Relaxed structures from a DFT study of Mn on Rh's site at the 1/2⟨110⟩ 60° dislocation in Rh (Fm-3m)

They can include metastable forms and reference structures, such as a clean host or a free molecule. Learned potentials proposed many of the starting structures, and made any amorphous part.

The defect in the dipole's cell (MnRh629, net moment 1.8 μB), relaxed in PBEsol with the first 420 atoms held:
630
Lattice="40.6923 0 -0.6684 1.2043 26.2167 0.6924 0 0 8.0214" pbc="T T T"
Rh 39.639 9.877 -0.299
Rh 25.884 3.016 -0.175
Rh 21.156 3.115 -0.21
Rh 22.783 5.244 -0.15
Rh 38.204 7.618 -0.202
Rh 35.098 9.699 -0.171
Rh 36.579 11.949 -0.233
Rh 33.828 0.95 -0.06
Rh 30.61 3.037 -0.112
Rh 35.337 3.162 -0.056
Rh 27.461 5.187 -0.125
Rh 32.133 5.243 -0.098
Rh 36.815 5.379 -0.078
Rh 24.398 7.395 -0.107
Rh 29.011 7.377 -0.102
Rh 19.806 7.525 -0.113
Rh 33.62 7.463 -0.122
Rh 38.6 1.124 0.007
Rh 40.088 3.338 0.003
Rh 2.021 7.829 0.24
Rh 0.868 5.543 0.703
Rh 36.815 22.917 0.705
Rh 38.303 25.131 0.701
Rh 2.701 1.299 0.774
Rh 40.088 20.876 0.786
Rh 41.566 23.092 0.764
Rh 7.524 1.367 0.937
Rh 4.237 3.482 0.891
Rh 40.325 14.306 0.942
Rh 38.699 18.637 0.91
Rh 17.13 1.117 1.041
Rh 12.33 1.321 1.006
Rh 9.119 3.534 1.036
Rh 40.47 7.722 1.049
Rh 38.845 12.043 1.031
Rh 37.264 16.377 1.008
Rh 23.523 3.05 1.142
Rh 18.78 3.206 1.115
Rh 13.991 3.427 1.091
Rh 5.761 5.64 1.101
Rh 37.373 9.78 1.11
Rh 35.793 14.118 1.095
Rh 31.446 0.884 1.229
Rh 28.246 3.013 1.191
Rh 25.124 5.201 1.198
Rh 29.797 5.202 1.227
Rh 20.435 5.313 1.179
Rh 34.471 5.305 1.249
Rh 15.682 5.508 1.171
Rh 10.679 5.668 1.161
Rh 22.096 7.448 1.227
Rh 26.704 7.371 1.234
Rh 31.317 7.41 1.23
Rh 35.918 7.533 1.186
Rh 17.535 7.624 1.223
Rh 13.092 7.872 1.235
Rh 32.817 9.634 1.207
Rh 34.31 11.87 1.167
Rh 36.211 1.033 1.312
Rh 32.972 3.09 1.255
Rh 37.709 3.246 1.306
Rh 39.172 5.462 1.281
Rh 8.712 7.89 1.279
Rh 14.644 9.988 1.295
Rh 10.167 10.113 1.344
Rh 16.198 12.118 1.341
Rh 4.257 7.856 1.431
Rh 5.706 10.07 1.444
Rh 7.198 12.293 1.428
Rh 11.697 12.292 1.371
Rh 13.247 14.443 1.402
Rh 8.709 14.504 1.432
Rh 2.382 25.305 1.436
Rh 2.685 12.212 1.54
Rh 4.172 14.444 1.496
Rh 1.112 16.556 1.548
Rh 5.676 16.668 1.478
Rh 10.244 16.691 1.451
Rh 2.59 18.792 1.498
Rh 7.199 18.879 1.478
Rh 11.812 18.861 1.483
Rh 4.077 21.012 1.474
Rh 13.427 21.012 1.526
Rh 8.749 21.069 1.501
Rh 5.6 23.218 1.488
Rh 7.151 25.407 1.544
Rh 1.209 9.975 1.613
Rh 15.054 23.141 1.586
Rh 10.326 23.24 1.551
Rh 11.919 25.398 1.622
Rh 16.687 25.248 1.658
Rh 35.906 25.035 1.999
Rh 0.304 1.219 2.051
Rh 1.797 3.434 2.077
Rh 37.731 20.793 2.1
Rh 39.194 23.009 2.075
Rh 40.692 25.222 2.07
Rh 5.11 1.342 2.204
Rh 40.986 18.722 2.196
Rh 9.931 1.367 2.315
Rh 6.673 3.512 2.323
Rh 3.327 5.594 2.303
Rh 41.111 12.137 2.288
Rh 39.531 16.474 2.272
Rh 36.434 18.532 2.334
Rh 14.732 1.227 2.363
Rh 16.392 3.313 2.441
Rh 11.568 3.517 2.406
Rh 39.639 9.877 2.374
Rh 36.579 11.949 2.441
Rh 38.059 14.212 2.351
Rh 25.884 3.016 2.499
Rh 21.156 3.115 2.464
Rh 22.783 5.244 2.524
Rh 27.461 5.187 2.549
Rh 18.073 5.403 2.511
Rh 13.223 5.612 2.504
Rh 8.193 5.663 2.482
Rh 38.204 7.618 2.472
Rh 35.098 9.699 2.502
Rh 33.828 0.95 2.613
Rh 30.61 3.037 2.562
Rh 35.337 3.162 2.617
Rh 32.133 5.243 2.576
Rh 36.815 5.379 2.596
Rh 24.398 7.395 2.567
Rh 29.011 7.377 2.572
Rh 19.806 7.525 2.561
Rh 33.62 7.463 2.552
Rh 15.296 7.746 2.563
Rh 10.905 7.923 2.589
Rh 16.886 9.868 2.619
Rh 38.6 1.124 2.681
Rh 40.088 3.338 2.677
Rh 6.492 7.859 2.666
Rh 7.936 10.096 2.723
Rh 12.404 10.082 2.652
Rh 13.949 12.223 2.691
Rh 9.446 12.31 2.731
Rh 4.946 12.263 2.812
Rh 6.442 14.485 2.795
Rh 10.978 14.492 2.751
Rh 3.393 16.621 2.843
Rh 7.96 16.694 2.798
Rh 12.528 16.655 2.783
Rh 4.893 18.845 2.82
Rh 14.114 18.809 2.823
Rh 9.506 18.885 2.816
Rh 1.739 20.95 2.801
Rh 6.413 21.054 2.822
Rh 3.238 23.165 2.794
Rh 4.764 25.371 2.82
Rh 2.021 7.829 2.913
Rh 3.464 10.04 2.855
Rh 1.901 14.385 2.884
Rh 11.086 21.055 2.852
Rh 7.963 23.243 2.859
Rh 12.687 23.206 2.908
Rh 9.538 25.418 2.928
Rh 14.3 25.339 2.979
Rh 2.701 1.299 3.447
Rh 0.868 5.543 3.376
Rh 36.815 22.917 3.379
Rh 41.566 23.092 3.438
Rh 38.303 25.131 3.375
Rh 40.088 20.876 3.459
Rh 7.524 1.367 3.611
Rh 4.237 3.482 3.565
Rh 40.325 14.306 3.616
Rh 38.699 18.637 3.584
Rh 17.13 1.117 3.714
Rh 12.33 1.321 3.679
Rh 9.119 3.534 3.71
Rh 40.47 7.722 3.722
Rh 38.845 12.043 3.705
Rh 37.264 16.377 3.682
Rh 23.523 3.05 3.816
Rh 18.78 3.206 3.788
Rh 13.991 3.427 3.765
Rh 15.682 5.508 3.845
Rh 5.761 5.64 3.775
Rh 10.679 5.668 3.835
Rh 37.373 9.78 3.784
Rh 34.31 11.87 3.84
Rh 35.793 14.118 3.769
Rh 31.446 0.884 3.903
Rh 28.247 3.013 3.864
Rh 32.972 3.09 3.929
Rh 25.124 5.201 3.871
Rh 29.797 5.202 3.901
Rh 20.435 5.313 3.852
Rh 34.471 5.305 3.923
Rh 22.096 7.448 3.901
Rh 26.704 7.371 3.908
Rh 31.317 7.41 3.904
Rh 35.918 7.533 3.86
Rh 17.535 7.624 3.897
Rh 13.092 7.872 3.909
Rh 32.817 9.634 3.881
Rh 36.211 1.033 3.985
Rh 37.709 3.246 3.98
Rh 39.172 5.462 3.955
Rh 8.712 7.89 3.953
Rh 14.644 9.988 3.969
Rh 10.167 10.113 4.018
Rh 16.198 12.118 4.015
Rh 11.697 12.292 4.044
Rh 4.257 7.856 4.105
Rh 5.706 10.07 4.117
Rh 7.198 12.293 4.102
Rh 13.247 14.443 4.076
Rh 8.709 14.504 4.106
Rh 10.244 16.691 4.125
Rh 4.077 21.012 4.148
Rh 2.382 25.305 4.11
Rh 2.685 12.212 4.213
Rh 4.172 14.444 4.17
Rh 1.112 16.556 4.222
Rh 5.676 16.668 4.152
Rh 2.59 18.792 4.172
Rh 7.199 18.879 4.152
Rh 11.812 18.861 4.156
Rh 13.427 21.012 4.2
Rh 8.749 21.069 4.175
Rh 5.6 23.218 4.161
Rh 10.326 23.24 4.225
Rh 7.151 25.407 4.217
Rh 1.209 9.975 4.286
Rh 15.054 23.141 4.26
Rh 16.687 25.248 4.332
Rh 11.919 25.398 4.295
Rh 0.304 1.219 4.725
Rh 39.194 23.009 4.749
Rh 35.906 25.035 4.672
Rh 40.692 25.222 4.744
Rh 1.797 3.434 4.751
Rh 37.731 20.793 4.774
Rh 5.11 1.342 4.877
Rh 39.531 16.474 4.946
Rh 40.986 18.722 4.87
Rh 14.732 1.227 5.036
Rh 9.931 1.367 4.989
Rh 6.672 3.512 4.996
Rh 3.327 5.594 4.977
Rh 39.639 9.877 5.048
Rh 41.111 12.137 4.962
Rh 38.059 14.212 5.025
Rh 36.434 18.532 5.008
Rh 21.156 3.115 5.138
Rh 16.392 3.313 5.115
Rh 11.568 3.517 5.079
Rh 38.204 7.618 5.146
Rh 36.579 11.949 5.114
Rh 25.884 3.016 5.173
Rh 30.61 3.037 5.236
Rh 22.783 5.244 5.198
Rh 27.461 5.187 5.223
Rh 32.133 5.243 5.25
Rh 18.073 5.403 5.184
Rh 13.223 5.612 5.177
Rh 8.193 5.663 5.156
Rh 24.398 7.395 5.241
Rh 29.011 7.377 5.246
Rh 19.806 7.525 5.234
Rh 33.62 7.463 5.226
Rh 15.296 7.746 5.237
Rh 35.098 9.699 5.176
Rh 33.828 0.95 5.287
Rh 35.337 3.162 5.291
Rh 40.088 3.338 5.35
Rh 36.815 5.379 5.27
Rh 6.492 7.859 5.34
Rh 10.905 7.923 5.263
Rh 16.886 9.868 5.293
Rh 12.404 10.082 5.325
Rh 38.6 1.124 5.354
Rh 7.936 10.096 5.397
Rh 13.949 12.223 5.365
Rh 9.446 12.31 5.404
Rh 10.978 14.492 5.425
Rh 3.464 10.04 5.529
Rh 4.946 12.263 5.486
Rh 6.442 14.485 5.469
Rh 3.393 16.621 5.517
Rh 7.96 16.694 5.472
Rh 12.528 16.655 5.456
Rh 4.893 18.845 5.494
Rh 14.114 18.809 5.497
Rh 9.506 18.885 5.49
Rh 1.739 20.95 5.475
Rh 6.413 21.054 5.496
Rh 11.086 21.055 5.526
Rh 3.238 23.165 5.468
Rh 7.963 23.243 5.533
Rh 4.764 25.371 5.494
Rh 2.021 7.829 5.587
Rh 1.901 14.385 5.557
Rh 12.687 23.206 5.582
Rh 9.538 25.418 5.602
Rh 14.3 25.339 5.653
Rh 0.868 5.543 6.05
Rh 38.303 25.131 6.049
Rh 2.701 1.299 6.121
Rh 40.088 20.876 6.133
Rh 36.815 22.917 6.052
Rh 41.566 23.092 6.112
Rh 4.237 3.482 6.239
Rh 7.524 1.367 6.284
Rh 40.325 14.306 6.29
Rh 38.699 18.637 6.258
Rh 17.13 1.117 6.388
Rh 12.33 1.321 6.353
Rh 13.991 3.427 6.438
Rh 9.119 3.534 6.383
Rh 5.761 5.64 6.449
Rh 40.47 7.722 6.396
Rh 38.845 12.043 6.378
Rh 35.793 14.118 6.442
Rh 37.264 16.377 6.356
Rh 23.523 3.05 6.489
Rh 28.247 3.013 6.538
Rh 18.78 3.206 6.462
Rh 25.124 5.201 6.545
Rh 20.435 5.313 6.526
Rh 15.682 5.508 6.518
Rh 10.679 5.668 6.509
Rh 35.918 7.533 6.533
Rh 37.373 9.78 6.457
Rh 34.31 11.87 6.514
Rh 31.446 0.884 6.576
Rh 32.972 3.09 6.603
Rh 29.797 5.202 6.575
Rh 34.471 5.305 6.596
Rh 39.172 5.462 6.629
Rh 22.096 7.448 6.574
Rh 26.704 7.371 6.581
Rh 31.317 7.41 6.577
Rh 17.535 7.624 6.571
Rh 8.712 7.89 6.627
Rh 13.092 7.872 6.583
Rh 32.817 9.634 6.554
Rh 14.644 9.988 6.643
Rh 36.211 1.033 6.659
Rh 37.709 3.246 6.654
Rh 10.167 10.113 6.691
Rh 16.198 12.118 6.689
Rh 11.697 12.292 6.718
Rh 4.257 7.856 6.778
Rh 5.706 10.071 6.791
Rh 7.198 12.293 6.775
Rh 4.172 14.444 6.843
Rh 13.247 14.443 6.75
Rh 8.709 14.504 6.78
Rh 5.676 16.668 6.826
Rh 10.244 16.691 6.799
Rh 2.59 18.792 6.846
Rh 7.199 18.879 6.826
Rh 11.812 18.861 6.83
Rh 4.077 21.012 6.821
Rh 8.749 21.069 6.848
Rh 5.6 23.218 6.835
Rh 2.382 25.305 6.784
Rh 2.685 12.212 6.887
Rh 1.112 16.556 6.895
Rh 13.427 21.012 6.874
Rh 15.054 23.141 6.934
Rh 10.326 23.24 6.898
Rh 7.151 25.407 6.891
Rh 1.209 9.975 6.96
Rh 16.687 25.248 7.006
Rh 11.919 25.398 6.969
Rh 35.906 25.035 7.346
Rh 0.304 1.219 7.398
Rh 1.797 3.434 7.424
Rh 37.731 20.793 7.447
Rh 39.194 23.009 7.422
Rh 40.692 25.222 7.417
Rh 40.986 18.722 7.544
Rh 5.11 1.342 7.551
Rh 41.111 12.137 7.635
Rh 39.531 16.474 7.62
Rh 14.732 1.227 7.71
Rh 9.931 1.367 7.662
Rh 6.672 3.512 7.67
Rh 3.327 5.594 7.651
Rh 38.059 14.212 7.698
Rh 36.434 18.532 7.681
Rh 16.392 3.313 7.788
Rh 11.568 3.517 7.753
Rh 8.193 5.663 7.829
Rh 18.073 5.403 7.858
Rh 13.223 5.612 7.851
Rh 15.296 7.746 7.911
Rh 10.905 7.924 7.936
Rh 6.492 7.859 8.014
Rh 16.886 9.868 7.967
Rh 12.404 10.082 7.999
Rh 13.949 12.223 8.038
Rh 7.936 10.096 8.07
Rh 9.446 12.31 8.078
Rh 6.442 14.485 8.143
Rh 10.978 14.492 8.1
Rh 7.96 16.694 8.146
Rh 12.528 16.655 8.131
Rh 1.739 20.95 8.149
Rh 3.238 23.165 8.142
Rh 3.464 10.04 8.202
Rh 4.946 12.263 8.16
Rh 1.901 14.385 8.232
Rh 3.393 16.621 8.191
Rh 4.893 18.845 8.168
Rh 14.114 18.809 8.171
Rh 9.506 18.885 8.164
Rh 6.413 21.054 8.171
Rh 11.086 21.055 8.2
Rh 7.963 23.243 8.207
Rh 4.764 25.371 8.168
Rh 12.687 23.206 8.256
Rh 14.3 25.339 8.327
Rh 9.538 25.418 8.276
Rh 19.525 1.008 -0.281
Rh 29.058 0.848 -0.167
Rh 24.291 0.856 -0.243
Rh 33.525 14.043 -0.163
Rh 25.966 9.565 -0.076
Rh 30.534 9.588 -0.102
Rh 21.406 9.667 -0.066
Rh 27.502 11.751 -0.057
Rh 32.038 11.812 -0.119
Rh 22.964 11.811 -0.025
Rh 24.515 13.966 0.006
Rh 29.01 13.968 -0.05
Rh 26.032 16.164 0.024
Rh 23.158 18.375 0.123
Rh 27.459 18.378 0.08
Rh 25.549 20.555 0.213
Rh 30.453 20.616 0.281
Rh 27.093 22.718 0.344
Rh 22.226 22.824 0.288
Rh 23.884 24.928 0.375
Rh 28.688 24.888 0.442
Rh 31.975 22.774 0.491
Rh 33.51 24.956 0.604
Rh 35.342 20.711 0.676
Rh 26.672 0.837 1.123
Rh 21.913 0.913 1.074
Rh 34.185 18.427 1.139
Rh 31.264 13.995 1.238
Rh 32.743 16.216 1.196
Rh 23.683 9.599 1.267
Rh 28.25 9.563 1.253
Rh 19.139 9.757 1.275
Rh 25.233 11.761 1.299
Rh 29.768 11.774 1.255
Rh 20.7 11.896 1.321
Rh 26.764 13.943 1.321
Rh 28.264 16.171 1.328
Rh 22.262 14.032 1.359
Rh 17.766 14.255 1.384
Rh 23.808 16.169 1.402
Rh 19.329 16.39 1.431
Rh 14.807 16.59 1.443
Rh 29.71 18.4 1.385
Rh 25.302 18.314 1.462
Rh 20.925 18.512 1.487
Rh 16.411 18.732 1.49
Rh 22.988 20.635 1.549
Rh 18.14 20.853 1.54
Rh 28.018 20.591 1.575
Rh 19.821 22.943 1.61
Rh 24.647 22.728 1.653
Rh 29.538 22.744 1.733
Rh 26.281 24.885 1.739
Rh 21.481 25.027 1.69
Rh 32.884 20.662 1.755
Rh 31.101 24.912 1.85
Rh 34.413 22.821 1.975
Rh 24.291 0.857 2.431
Rh 19.525 1.007 2.393
Rh 35 16.28 2.438
Rh 29.059 0.848 2.507
Rh 33.525 14.043 2.511
Rh 25.966 9.563 2.598
Rh 30.534 9.589 2.572
Rh 21.405 9.666 2.608
Rh 22.964 11.811 2.648
Rh 27.5 11.756 2.618
Rh 32.038 11.813 2.554
Rh 29.011 13.969 2.623
Rh 30.499 16.188 2.607
Rh 31.943 18.4 2.621
Rh 18.446 12.002 2.667
Rh 24.514 13.96 2.681
Rh 20.014 14.14 2.711
Rh 15.511 14.361 2.731
Rh 26.044 16.136 2.711
Rh 21.569 16.27 2.758
Rh 17.075 16.5 2.776
Rh 23.124 18.379 2.817
Rh 27.489 18.369 2.777
Rh 18.689 18.633 2.828
Rh 25.537 20.572 2.898
Rh 20.533 20.749 2.881
Rh 15.776 20.943 2.872
Rh 17.432 23.05 2.936
Rh 30.446 20.616 2.955
Rh 27.091 22.716 3.02
Rh 22.224 22.824 2.962
Rh 23.884 24.926 3.049
Rh 19.081 25.139 3.01
Rh 28.686 24.887 3.117
Rh 31.974 22.772 3.165
Rh 35.343 20.711 3.35
Rh 33.509 24.955 3.277
Rh 21.913 0.914 3.747
Rh 26.672 0.837 3.797
Rh 34.185 18.427 3.811
Rh 23.683 9.599 3.941
Rh 28.25 9.564 3.925
Rh 19.139 9.758 3.949
Rh 29.768 11.774 3.929
Rh 31.263 13.994 3.913
Rh 32.742 16.216 3.869
Rh 25.233 11.76 3.973
Rh 20.7 11.896 3.994
Rh 26.765 13.94 3.993
Rh 22.262 14.032 4.036
Rh 28.267 16.168 4.005
Rh 17.766 14.255 4.058
Rh 23.809 16.17 4.076
Rh 19.329 16.39 4.107
Rh 14.807 16.59 4.117
Rh 25.303 18.311 4.139
Rh 29.711 18.399 4.062
Rh 20.926 18.513 4.164
Rh 16.411 18.732 4.162
Rh 22.98 20.635 4.22
Rh 28.016 20.588 4.249
Rh 18.14 20.854 4.214
Rh 24.646 22.726 4.326
Rh 19.821 22.943 4.284
Rh 32.887 20.662 4.43
Rh 29.536 22.742 4.406
Rh 26.28 24.883 4.414
Rh 21.481 25.027 4.364
Rh 31.1 24.912 4.523
Rh 34.414 22.821 4.648
Rh 24.291 0.856 5.104
Rh 19.525 1.007 5.066
Rh 35 16.281 5.112
Rh 29.057 0.847 5.181
Rh 30.534 9.589 5.245
Rh 32.038 11.812 5.228
Rh 33.525 14.043 5.185
Rh 25.966 9.564 5.273
Rh 21.405 9.667 5.282
Rh 22.965 11.811 5.321
Rh 27.502 11.751 5.293
Rh 18.446 12.003 5.341
Rh 29.01 13.967 5.298
Rh 30.499 16.188 5.283
Rh 31.948 18.399 5.296
Rh 24.515 13.964 5.356
Rh 20.014 14.141 5.384
Rh 15.511 14.361 5.404
Rh 26.037 16.154 5.393
Rh 21.574 16.272 5.433
Rh 17.075 16.5 5.45
Rh 23.163 18.381 5.511
Rh 27.457 18.382 5.48
Rh 18.683 18.633 5.503
Rh 15.776 20.943 5.545
Rh 25.529 20.536 5.582
Rh 30.451 20.615 5.627
Rh 20.53 20.748 5.555
Rh 22.226 22.825 5.636
Rh 17.431 23.05 5.61
Rh 27.086 22.713 5.694
Rh 23.884 24.927 5.724
Rh 19.081 25.139 5.684
Rh 31.976 22.773 5.838
Rh 28.686 24.886 5.791
Rh 35.343 20.711 6.024
Rh 33.51 24.956 5.951
Rh 21.912 0.914 6.42
Rh 26.672 0.837 6.471
Rh 32.743 16.216 6.543
Rh 34.187 18.427 6.486
Rh 23.683 9.6 6.615
Rh 28.251 9.561 6.599
Rh 19.14 9.759 6.623
Rh 25.233 11.766 6.647
Rh 29.768 11.773 6.603
Rh 31.263 13.994 6.586
Rh 20.702 11.899 6.668
Rh 26.763 13.948 6.669
Rh 22.259 14.025 6.708
Rh 17.766 14.256 6.732
Rh 23.815 16.171 6.748
Rh 28.266 16.166 6.677
Rh 29.706 18.401 6.735
Rh 19.332 16.391 6.78
Rh 14.807 16.59 6.79
Mn 25.302 18.333 6.817
Rh 20.933 18.514 6.836
Rh 16.409 18.732 6.837
Rh 22.991 20.638 6.898
Rh 28.027 20.599 6.924
Rh 18.14 20.854 6.888
Rh 24.651 22.722 7
Rh 19.821 22.943 6.958
Rh 21.482 25.026 7.037
Rh 32.887 20.662 7.103
Rh 29.544 22.745 7.081
Rh 26.28 24.884 7.087
Rh 31.103 24.914 7.197
Rh 34.415 22.821 7.322
Rh 35 16.281 7.786
Rh 18.446 12.003 8.015
Rh 30.498 16.189 7.956
Rh 31.948 18.399 7.966
Rh 20.014 14.141 8.058
Rh 15.511 14.361 8.078
Rh 21.573 16.27 8.103
Rh 17.075 16.5 8.123
Rh 18.683 18.633 8.173
Rh 20.531 20.747 8.228
Rh 15.776 20.943 8.219
Rh 17.432 23.05 8.284
Rh 19.081 25.139 8.358
